Relaxed structures from a DFT study of these cases:
- the reaction Hf(SCH3)3* + CH3SH(g) → Hf(SCH3)4* + H* (on O) at a top Hf atom (originally bonded to 6 O) on bare monoclinic HfO2(-111)
- the reaction Hf(SCH3)4* + 4 H* (on O) → Hf vacancy holding 4 H + Hf(SCH3)4(g) at a top Hf atom (originally bonded to 6 O) on bare monoclinic HfO2(-111)
- the reaction Hf* + 4 CH3SH(g) → Hf vacancy holding 4 H + Hf(SCH3)4(g) at a top Hf atom (originally bonded to 6 O) on bare monoclinic HfO2(-111)
- the etch reaction HfO2(s) + 4 CH3SH(g) → Hf(SCH3)4(g) + 2 H2O(g) of bulk HfO2 (P21/c)
- a top Hf atom (originally bonded to 6 O) carrying 3 SCH3 (the surface has 3 H on its O atoms) on bare monoclinic HfO2(-111)
- a top Hf atom (originally bonded to 6 O) carrying 4 SCH3 (the surface has 4 H on its O atoms) on bare monoclinic HfO2(-111)

They can include metastable forms and reference structures, such as a clean host or a free molecule. Learned potentials proposed many of the starting structures, and made any amorphous part.

A slab (4 C, 16 H, 36 Hf, 72 O and 4 S atoms), relaxed in r2SCAN+rVV10 with the first 36 atoms held:
132
Lattice="11.8704 0 0 -4.9449 11.0328 0 0 0 27.5" pbc="T T F"
O 7.925 3.174 6
O 2.319 6.852 6
O -3.286 10.529 6
O 10.59 0.415 6.448
O 4.985 4.093 6.448
O -0.62 7.771 6.448
O 4.385 0.5 6.553
O -1.22 4.177 6.553
O 5.045 7.855 6.553
O 8.164 0.628 6.949
Hf 9.442 2.306 6.904
O 2.559 4.306 6.949
Hf 3.837 5.984 6.904
O -3.046 7.983 6.949
Hf -1.768 9.662 6.904
O 1.771 1.988 7.136
O 8.036 5.665 7.136
O 2.431 9.343 7.136
Hf 3.791 2.556 7.16
Hf -1.815 6.234 7.16
Hf 4.451 9.911 7.16
Hf 6.25 0.095 7.445
Hf 0.579 0.316 7.425
Hf 0.645 3.773 7.445
Hf 6.844 3.994 7.425
Hf 6.91 7.45 7.445
Hf 1.239 7.671 7.425
O 5.826 2.099 7.943
O 0.221 5.776 7.943
O 6.486 9.454 7.943
O -0.571 2.208 8.154
O 5.695 5.886 8.154
O 0.089 9.564 8.154
O 8.513 3.061 8.492
O 2.908 6.738 8.492
O -2.697 10.416 8.492
O 3.728 2.914 9.133
O -1.871 6.58 9.123
O 4.39 10.243 9.138
O 6.644 0.169 9.501
O 1.033 3.842 9.492
O 7.297 7.533 9.498
O 0.24 0.272 9.718
O 6.494 3.947 9.746
O 0.893 7.632 9.734
Hf 5.5 2.031 10.045
Hf 6.138 9.365 10.01
Hf -0.127 5.703 10.067
O 4.213 0.446 10.164
Hf -0.294 2.239 10.239
O -1.384 4.09 10.229
O 4.874 7.774 10.228
Hf 5.986 5.922 10.275
Hf 0.386 9.603 10.269
Hf 8.53 3.497 10.516
Hf 2.911 7.19 10.515
Hf -2.662 10.913 10.466
O 9.649 1.654 10.564
O 4.052 5.35 10.583
O -1.563 9.067 10.593
Hf -2.802 7.447 10.736
Hf 8.352 0.098 10.79
Hf 2.754 3.794 10.752
O 8.063 5.512 11.045
O 1.731 1.866 11.082
O 2.431 9.184 11.085
O 7.212 1.905 11.293
O 1.609 5.59 11.276
O -3.981 9.301 11.262
O 4.474 2.869 11.64
O -1.099 6.601 11.62
O 5.192 10.209 11.625
O -0.256 2.608 12.304
O 6.074 6.384 12.299
O 0.427 10.16 12.261
O 8.805 3.559 12.604
O 3.234 7.189 12.638
O -2.405 11.023 12.578
H -1.064 3.002 12.672
O -3.164 7.381 12.836
O 8.069 0.028 12.892
O 2.397 3.698 12.885
Hf 7.835 5.356 13.216
Hf 1.46 1.751 13.257
Hf 2.075 9.164 13.33
Hf -3.57 9.392 13.293
Hf 7.696 2.083 13.527
O 6.473 3.861 13.528
Hf 1.977 5.675 13.497
O 0.88 7.517 13.545
Hf 4.501 3.246 13.59
Hf 5.194 10.405 13.578
Hf -1.149 7.042 13.675
O 0.278 0.099 13.755
O -0.012 5.201 13.776
Hf 5.02 7.092 13.796
O 5.728 1.545 13.882
O 6.431 8.73 13.87
Hf -0.492 10.896 13.852
O 9.716 1.297 14.127
O 4.053 5.257 14.14
O -1.713 9.112 14.129
O 3.242 1.693 14.329
O 3.952 8.931 14.293
O -2.395 5.519 14.424
H 10.449 1.794 14.532
O 0.998 9.99 14.76
O 0.257 2.656 14.924
O 6.656 6.216 14.863
Hf -0.856 4.492 15.495
H 7.193 6.735 15.471
H 0.433 2.279 15.802
S 8.623 2.932 15.844
H 2.767 3.201 16.093
S 1.679 5.385 16.072
S -1.236 6.922 16.331
H 6.644 4.182 16.448
H 0.638 8.429 16.534
C 2.797 4.101 16.707
H 3.809 4.503 16.736
C 7.633 4.049 16.881
H 8.123 5.019 16.961
C -0.005 7.903 17.237
H 2.479 3.841 17.716
H -0.557 8.629 17.833
S -0.794 3.553 17.85
H 7.566 3.608 17.873
H 0.587 7.264 17.885
H 0.945 5.106 18.602
C 0.04 4.669 19.022
H -0.642 5.475 19.292
H 0.29 4.103 19.918

A slab (4 C, 16 H, 36 Hf, 72 O and 4 S atoms), relaxed in r2SCAN+rVV10 with the first 36 atoms held:
132
Lattice="11.8704 0 0 -4.9449 11.0328 0 0 0 27.5" pbc="T T F"
O 7.925 3.174 6
O 2.319 6.852 6
O -3.286 10.529 6
O 10.59 0.415 6.448
O 4.985 4.093 6.448
O -0.62 7.771 6.448
O 4.385 0.5 6.553
O -1.22 4.177 6.553
O 5.045 7.855 6.553
O 8.164 0.628 6.949
Hf 9.442 2.306 6.904
O 2.559 4.306 6.949
Hf 3.837 5.984 6.904
O -3.046 7.983 6.949
Hf -1.768 9.662 6.904
O 1.771 1.988 7.136
O 8.036 5.665 7.136
O 2.431 9.343 7.136
Hf 3.791 2.556 7.16
Hf -1.815 6.234 7.16
Hf 4.451 9.911 7.16
Hf 6.25 0.095 7.445
Hf 0.579 0.316 7.425
Hf 0.645 3.773 7.445
Hf 6.844 3.994 7.425
Hf 6.91 7.45 7.445
Hf 1.239 7.671 7.425
O 5.826 2.099 7.943
O 0.221 5.776 7.943
O 6.486 9.454 7.943
O -0.571 2.208 8.154
O 5.695 5.886 8.154
O 0.089 9.564 8.154
O 8.513 3.061 8.492
O 2.908 6.738 8.492
O -2.697 10.416 8.492
O 3.729 2.914 9.133
O -1.87 6.581 9.123
O 4.391 10.247 9.138
O 6.644 0.169 9.501
O 1.034 3.84 9.491
O 7.297 7.533 9.498
O 0.24 0.273 9.717
O 6.494 3.947 9.745
O 0.893 7.632 9.735
Hf 5.501 2.031 10.045
Hf 6.138 9.366 10.009
Hf -0.127 5.703 10.068
O 4.213 0.446 10.165
Hf -0.293 2.239 10.238
O -1.384 4.09 10.227
O 4.873 7.775 10.223
Hf 5.985 5.923 10.271
Hf 0.386 9.604 10.272
Hf 8.531 3.496 10.516
Hf 2.909 7.192 10.515
Hf -2.661 10.912 10.466
O 9.651 1.655 10.569
O 4.052 5.35 10.583
O -1.563 9.066 10.595
Hf -2.802 7.447 10.736
Hf 8.352 0.098 10.79
Hf 2.756 3.794 10.751
O 8.065 5.51 11.041
O 1.733 1.864 11.086
O 2.429 9.189 11.085
O 7.214 1.907 11.29
O 1.61 5.587 11.273
O -3.983 9.302 11.259
O 4.475 2.869 11.641
O -1.101 6.595 11.623
O 5.192 10.207 11.628
O -0.248 2.623 12.301
O 6.083 6.395 12.291
O 0.417 10.161 12.265
O 8.804 3.567 12.61
O 3.241 7.187 12.631
O -2.404 11.019 12.582
H -1.058 3.012 12.668
O -3.163 7.384 12.834
O 8.066 0.03 12.893
O 2.398 3.698 12.884
Hf 7.833 5.361 13.209
Hf 1.46 1.753 13.257
Hf 2.069 9.168 13.336
Hf -3.575 9.394 13.29
Hf 7.693 2.083 13.527
O 6.473 3.866 13.532
Hf 1.982 5.672 13.492
O 0.884 7.516 13.492
Hf 4.501 3.247 13.592
Hf 5.19 10.413 13.579
Hf -1.138 7.047 13.677
O 0.278 0.106 13.757
O -0.014 5.218 13.797
Hf 5.015 7.1 13.783
O 5.723 1.544 13.882
O 6.432 8.736 13.88
Hf -0.494 10.894 13.864
O 9.726 1.317 14.097
O 4.065 5.262 14.123
O -1.743 9.101 14.166
O 3.234 1.697 14.335
O 3.952 8.936 14.287
O -2.413 5.544 14.443
H 10.466 1.814 14.494
O 0.991 9.988 14.76
O 0.214 2.663 14.927
O 6.651 6.229 14.865
H 7.182 6.826 15.402
Hf -0.896 4.508 15.499
H 0.377 2.256 15.791
S 8.561 2.877 15.864
S 1.72 5.332 16.054
H 2.791 3.147 16.193
S -0.786 6.989 16.35
H -2.95 8.093 16.273
H 6.913 4.605 16.367
H 3.895 4.488 16.613
C 2.88 4.102 16.712
H 8.767 6.386 16.808
C 7.394 3.795 16.911
C -2.506 7.294 16.875
H 6.646 3.088 17.269
H 2.655 3.955 17.767
H 7.954 4.177 17.765
S -0.983 3.75 17.886
H -2.48 7.619 17.915
H 0.488 5.596 18.49
C 0.087 4.721 18.997
H 0.901 4.095 19.361
H -0.51 5.036 19.852

A slab (4 C, 16 H, 36 Hf, 72 O and 4 S atoms), relaxed in r2SCAN+rVV10 with the first 36 atoms held:
132
Lattice="11.8704 0 0 -4.9449 11.0328 0 0 0 27.5" pbc="T T F"
O 7.925 3.174 6
O 2.319 6.852 6
O -3.286 10.529 6
O 10.59 0.415 6.448
O 4.985 4.093 6.448
O -0.62 7.771 6.448
O 4.385 0.5 6.553
O -1.22 4.177 6.553
O 5.045 7.855 6.553
O 8.164 0.628 6.949
Hf 9.442 2.306 6.904
O 2.559 4.306 6.949
Hf 3.837 5.984 6.904
O -3.046 7.983 6.949
Hf -1.768 9.662 6.904
O 1.771 1.988 7.136
O 8.036 5.665 7.136
O 2.431 9.343 7.136
Hf 3.791 2.556 7.16
Hf -1.815 6.234 7.16
Hf 4.451 9.911 7.16
Hf 6.25 0.095 7.445
Hf 0.579 0.316 7.425
Hf 0.645 3.773 7.445
Hf 6.844 3.994 7.425
Hf 6.91 7.45 7.445
Hf 1.239 7.671 7.425
O 5.826 2.099 7.943
O 0.221 5.776 7.943
O 6.486 9.454 7.943
O -0.571 2.208 8.154
O 5.695 5.886 8.154
O 0.089 9.564 8.154
O 8.513 3.061 8.492
O 2.908 6.738 8.492
O -2.697 10.416 8.492
O 3.729 2.911 9.134
O -1.87 6.58 9.124
O 4.388 10.244 9.136
O 6.643 0.17 9.501
O 1.032 3.84 9.492
O 7.297 7.533 9.498
O 0.239 0.271 9.718
O 6.495 3.946 9.745
O 0.893 7.631 9.735
Hf 5.5 2.029 10.045
Hf 6.138 9.366 10.011
Hf -0.127 5.702 10.07
O 4.213 0.445 10.172
Hf -0.293 2.237 10.238
O -1.384 4.089 10.232
O 4.872 7.776 10.228
Hf 5.986 5.922 10.268
Hf 0.386 9.603 10.272
Hf 8.53 3.496 10.514
Hf 2.908 7.19 10.513
Hf -2.663 10.91 10.47
O 9.645 1.657 10.564
O 4.05 5.35 10.579
O -1.561 9.063 10.593
Hf -2.802 7.446 10.737
Hf 8.35 0.098 10.789
Hf 2.754 3.793 10.752
O 8.067 5.511 11.042
O 1.733 1.863 11.083
O 2.429 9.185 11.087
O 7.209 1.905 11.302
O 1.609 5.587 11.273
O -3.978 9.299 11.263
O 4.485 2.878 11.641
O -1.098 6.595 11.628
O 5.187 10.22 11.618
O -0.255 2.604 12.3
O 6.082 6.382 12.282
O 0.425 10.156 12.267
O 8.782 3.56 12.606
O 3.23 7.186 12.637
O -2.407 11.014 12.585
H -1.05 3.012 12.677
O -3.165 7.375 12.838
O 8.069 0.031 12.894
O 2.402 3.694 12.882
Hf 7.832 5.37 13.212
Hf 1.459 1.748 13.265
Hf 2.067 9.161 13.34
Hf -3.575 9.384 13.299
Hf 7.695 2.082 13.529
Hf 1.986 5.667 13.501
O 0.876 7.509 13.539
Hf 4.499 3.239 13.592
O 6.481 3.862 13.602
Hf 5.187 10.409 13.572
Hf -1.149 7.033 13.682
O 0.274 0.089 13.759
O -0.001 5.189 13.8
Hf 5.015 7.106 13.769
O 6.41 8.723 13.794
O 5.73 1.536 13.877
Hf -0.497 10.887 13.859
O 4.059 5.254 14.141
O -1.711 9.096 14.132
O 9.706 1.301 14.158
O 3.246 1.695 14.333
O 3.945 8.942 14.295
O -2.384 5.486 14.398
H 10.46 1.795 14.532
O 0.99 9.982 14.77
O 0.266 2.639 14.891
O 6.636 6.272 14.851
Hf -0.85 4.484 15.506
H 6.458 5.58 15.495
H 0.421 2.286 15.787
S 8.61 2.951 15.888
S 1.693 5.42 16.058
H 2.868 3.292 16.249
S -1.301 6.854 16.359
H 6.529 3.966 16.556
H 3.871 4.691 16.74
C 2.877 4.246 16.779
H 7.903 5.106 16.78
H 0.669 8.174 16.813
C 7.57 4.071 16.872
C -0.1 7.701 17.421
S -0.244 3.548 17.804
H 2.587 4.075 17.813
H 7.631 3.775 17.918
H -0.645 8.464 17.975
H 0.346 6.984 18.105
H 9.616 2.243 18.264
C 10.254 2.923 18.825
H 9.662 3.757 19.2
H 10.689 2.398 19.674

A slab (4 C, 16 H, 36 Hf, 72 O and 4 S atoms), relaxed in r2SCAN+rVV10 with the first 36 atoms held:
132
Lattice="11.8704 0 0 -4.9449 11.0328 0 0 0 27.5" pbc="T T F"
O 7.925 3.174 6
O 2.319 6.852 6
O -3.286 10.529 6
O 10.59 0.415 6.448
O 4.985 4.093 6.448
O -0.62 7.771 6.448
O 4.385 0.5 6.553
O -1.22 4.177 6.553
O 5.045 7.855 6.553
O 8.164 0.628 6.949
Hf 9.442 2.306 6.904
O 2.559 4.306 6.949
Hf 3.837 5.984 6.904
O -3.046 7.983 6.949
Hf -1.768 9.662 6.904
O 1.771 1.988 7.136
O 8.036 5.665 7.136
O 2.431 9.343 7.136
Hf 3.791 2.556 7.16
Hf -1.815 6.234 7.16
Hf 4.451 9.911 7.16
Hf 6.25 0.095 7.445
Hf 0.579 0.316 7.425
Hf 0.645 3.773 7.445
Hf 6.844 3.994 7.425
Hf 6.91 7.45 7.445
Hf 1.239 7.671 7.425
O 5.826 2.099 7.943
O 0.221 5.776 7.943
O 6.486 9.454 7.943
O -0.571 2.208 8.154
O 5.695 5.886 8.154
O 0.089 9.564 8.154
O 8.513 3.061 8.492
O 2.908 6.738 8.492
O -2.697 10.416 8.492
O 3.729 2.892 9.126
O -1.862 6.581 9.137
O 4.386 10.254 9.129
O 6.637 0.174 9.495
O 1.027 3.849 9.5
O 7.303 7.53 9.498
O 0.233 0.272 9.712
O 6.486 3.937 9.74
O 0.896 7.629 9.737
Hf 5.499 2.012 10.047
Hf 6.155 9.379 10.025
Hf -0.149 5.71 10.068
O 4.204 0.431 10.187
Hf -0.291 2.236 10.249
O -1.386 4.09 10.233
O 4.883 7.78 10.202
Hf 5.978 5.916 10.251
Hf 0.387 9.606 10.269
Hf 8.527 3.49 10.508
Hf 2.934 7.222 10.483
Hf -2.681 10.881 10.497
O 9.646 1.671 10.564
O 4.038 5.343 10.565
O -1.545 9.045 10.593
Hf 2.765 3.758 10.722
Hf 8.353 0.106 10.777
Hf -2.812 7.473 10.761
O 8.051 5.513 11.011
O 1.724 1.838 11.082
O 2.437 9.197 11.073
O 7.21 1.91 11.295
O 1.626 5.603 11.275
O -3.981 9.302 11.261
O 4.459 2.841 11.628
O 5.168 10.261 11.601
O -1.088 6.546 11.687
O -0.267 2.608 12.326
O 6.022 6.33 12.28
O 0.455 10.173 12.256
O 8.778 3.576 12.622
O 3.305 7.224 12.588
O -2.414 10.951 12.645
H -1.069 2.976 12.731
O 2.418 3.688 12.838
O -3.183 7.384 12.814
O 8.079 0.059 12.892
Hf 7.759 5.365 13.122
Hf 1.441 1.72 13.3
Hf 2.063 5.695 13.31
Hf 2.078 9.18 13.338
O 6.389 3.878 13.423
Hf -3.578 9.345 13.441
Hf 7.648 2.112 13.534
O 0.931 7.481 13.516
Hf 4.457 3.231 13.583
O 6.314 8.727 13.6
Hf 5.153 10.455 13.567
O 0.215 0.084 13.725
Hf -1.104 6.991 13.742
O 5.702 1.537 13.831
Hf 5.054 7.119 13.805
Hf -0.495 10.879 13.839
O 0.216 5.22 14.064
O -1.568 8.985 14.064
O 3.898 5.293 14.241
O 3.255 1.682 14.332
O 3.931 8.959 14.328
O 9.548 1.323 14.378
H 0.06 4.318 14.426
O 9.329 5.632 14.457
H 10.233 1.884 14.775
O 1.007 9.99 14.763
O 0.488 2.648 14.874
O 6.694 6.289 14.852
H 0.863 2.596 15.757
S 7.717 3.427 15.912
Hf 8.259 6.205 16.103
S -3.711 8.851 16.067
H 5.727 8.596 16.23
H 6.261 10.282 16.425
S -1.097 6.794 16.471
H 10.046 3.163 16.569
C 6.492 9.24 16.665
H -0.797 9.155 16.813
H 9.052 1.756 17.032
C 9.081 2.842 16.969
C -0.731 8.277 17.451
H 6.48 9.117 17.748
H 5.377 6.298 17.752
H 0.282 8.189 17.837
H 5.802 4.577 17.901
H 8.949 3.274 17.96
C 5.919 5.563 18.349
H -1.44 8.358 18.271
S 7.701 5.982 18.49
H 5.5 5.559 19.354

A slab (4 C, 16 H, 36 Hf, 72 O and 4 S atoms), relaxed in r2SCAN+rVV10 with the first 36 atoms held:
132
Lattice="11.8704 0 0 -4.9449 11.0328 0 0 0 27.5" pbc="T T F"
O 7.925 3.174 6
O 2.319 6.852 6
O -3.286 10.529 6
O 10.59 0.415 6.448
O 4.985 4.093 6.448
O -0.62 7.771 6.448
O 4.385 0.5 6.553
O -1.22 4.177 6.553
O 5.045 7.855 6.553
O 8.164 0.628 6.949
Hf 9.442 2.306 6.904
O 2.559 4.306 6.949
Hf 3.837 5.984 6.904
O -3.046 7.983 6.949
Hf -1.768 9.662 6.904
O 1.771 1.988 7.136
O 8.036 5.665 7.136
O 2.431 9.343 7.136
Hf 3.791 2.556 7.16
Hf -1.815 6.234 7.16
Hf 4.451 9.911 7.16
Hf 6.25 0.095 7.445
Hf 0.579 0.316 7.425
Hf 0.645 3.773 7.445
Hf 6.844 3.994 7.425
Hf 6.91 7.45 7.445
Hf 1.239 7.671 7.425
O 5.826 2.099 7.943
O 0.221 5.776 7.943
O 6.486 9.454 7.943
O -0.571 2.208 8.154
O 5.695 5.886 8.154
O 0.089 9.564 8.154
O 8.513 3.061 8.492
O 2.908 6.738 8.492
O -2.697 10.416 8.492
O 3.727 2.913 9.134
O -1.869 6.588 9.124
O 4.387 10.243 9.139
O 6.643 0.16 9.5
O 1.034 3.847 9.488
O 7.3 7.531 9.501
O 0.231 0.265 9.717
O 6.498 3.95 9.747
O 0.899 7.638 9.73
Hf 5.501 2.03 10.043
Hf 6.142 9.364 10.012
Hf -0.13 5.703 10.067
O 4.213 0.446 10.176
Hf -0.279 2.24 10.233
O -1.389 4.096 10.207
O 4.876 7.77 10.219
Hf 5.991 5.92 10.279
Hf 0.369 9.606 10.269
Hf 8.533 3.497 10.516
Hf 2.919 7.17 10.489
Hf -2.678 10.934 10.483
O 9.655 1.653 10.566
O 4.056 5.346 10.593
O -1.566 9.068 10.59
Hf -2.796 7.447 10.746
Hf 8.359 0.115 10.78
Hf 2.742 3.77 10.762
O 1.711 1.873 11.087
O 8.076 5.508 11.058
O 2.435 9.178 11.086
O 7.213 1.899 11.277
O 1.62 5.597 11.266
O -3.984 9.299 11.27
O 4.475 2.864 11.642
O -1.087 6.608 11.621
O 5.178 10.197 11.63
O -0.282 2.692 12.263
O 6.101 6.406 12.297
O 0.441 10.144 12.288
H -1.096 3.08 12.624
O 8.8 3.543 12.608
O 3.246 7.237 12.628
O -2.358 10.983 12.57
O 8.052 0.014 12.899
O 2.402 3.72 12.892
O -3.142 7.383 12.862
Hf 7.864 5.338 13.23
Hf 2.153 9.108 13.218
Hf -3.562 9.398 13.298
Hf 1.301 1.894 13.437
Hf 7.681 2.068 13.545
O 6.472 3.845 13.539
Hf 2.005 5.692 13.485
O 0.905 7.566 13.538
Hf 4.495 3.239 13.588
Hf 5.2 10.421 13.582
O 0.273 0.109 13.7
Hf -1.13 7.013 13.7
O 0.029 5.269 13.763
Hf 5.053 7.1 13.795
Hf -0.616 10.933 13.773
O 5.702 1.487 13.861
O 6.442 8.748 13.908
O 9.723 1.307 14.114
O 4.093 5.273 14.096
O -1.729 9.134 14.201
O 3.217 1.702 14.318
O 3.951 8.937 14.293
O -2.362 5.483 14.431
H 10.457 1.822 14.517
O 0.162 2.704 14.869
O 6.676 6.223 14.87
O 0.952 9.94 14.852
H 7.209 6.779 15.447
Hf -0.759 4.389 15.48
H 0.67 9.228 15.45
S 8.471 2.805 15.867
S 1.747 5.336 16.015
H 2.733 3.133 16.271
H 6.789 4.51 16.33
S -0.741 7.037 16.33
H -2.917 8.136 16.254
H 3.898 4.451 16.626
C 2.868 4.109 16.739
H 8.832 6.419 16.778
C 7.328 3.759 16.905
C -2.462 7.341 16.853
H 6.627 3.067 17.37
H 0.031 1.872 17.744
H 7.923 4.235 17.686
H 10.126 1.846 17.824
H 2.624 4.033 17.797
H -2.446 7.657 17.895
S -0.874 4.124 17.955
C -0.844 2.313 18.222
H -0.788 2.137 19.295

A molecule (4 C, 12 H, 1 Hf and 4 S atoms), relaxed in r2SCAN+rVV10:
21
pbc="F F F"
Hf 0.128 -0.195 -0.016
S 1.239 0.501 -2.023
C 2.672 0.875 -0.94
H 2.845 1.948 -0.921
H 2.536 0.544 0.103
H 3.547 0.35 -1.319
S -2.192 -0.556 -0.488
C -2.415 1.211 -0.941
H -1.516 1.813 -0.769
H -2.669 1.277 -1.995
H -3.219 1.624 -0.334
S 0.436 1.391 1.773
C -1.099 1.197 2.757
H -0.846 1.412 3.793
H -1.847 1.907 2.412
H -1.495 0.187 2.689
S 1.009 -2.297 0.715
C 0.76 -3.159 -0.887
H 0.075 -2.624 -1.548
H 0.332 -4.136 -0.674
H 1.719 -3.27 -1.388

A molecule (4 C, 12 H, 1 Hf and 4 S atoms), relaxed in r2SCAN+rVV10:
21
pbc="F F F"
Hf 0.644 0.469 0.395
S -1.665 1.142 0.363
C -2.254 -0.179 -0.766
H -1.604 -1.056 -0.751
H -2.314 0.208 -1.781
H -3.243 -0.486 -0.43
S 0.795 -1.596 1.61
C -0.55 -1.633 2.855
H -0.954 -2.643 2.873
H -0.131 -1.393 3.83
H -1.334 -0.925 2.603
S 1.866 2.196 1.482
C 1.566 3.18 -0.036
H 1.06 4.103 0.234
H 2.515 3.389 -0.525
H 0.923 2.669 -0.772
S 1.522 0.03 -1.811
C 0.876 -1.624 -2.265
H 1.627 -2.101 -2.891
H 0.701 -2.239 -1.385
H -0.046 -1.512 -2.833
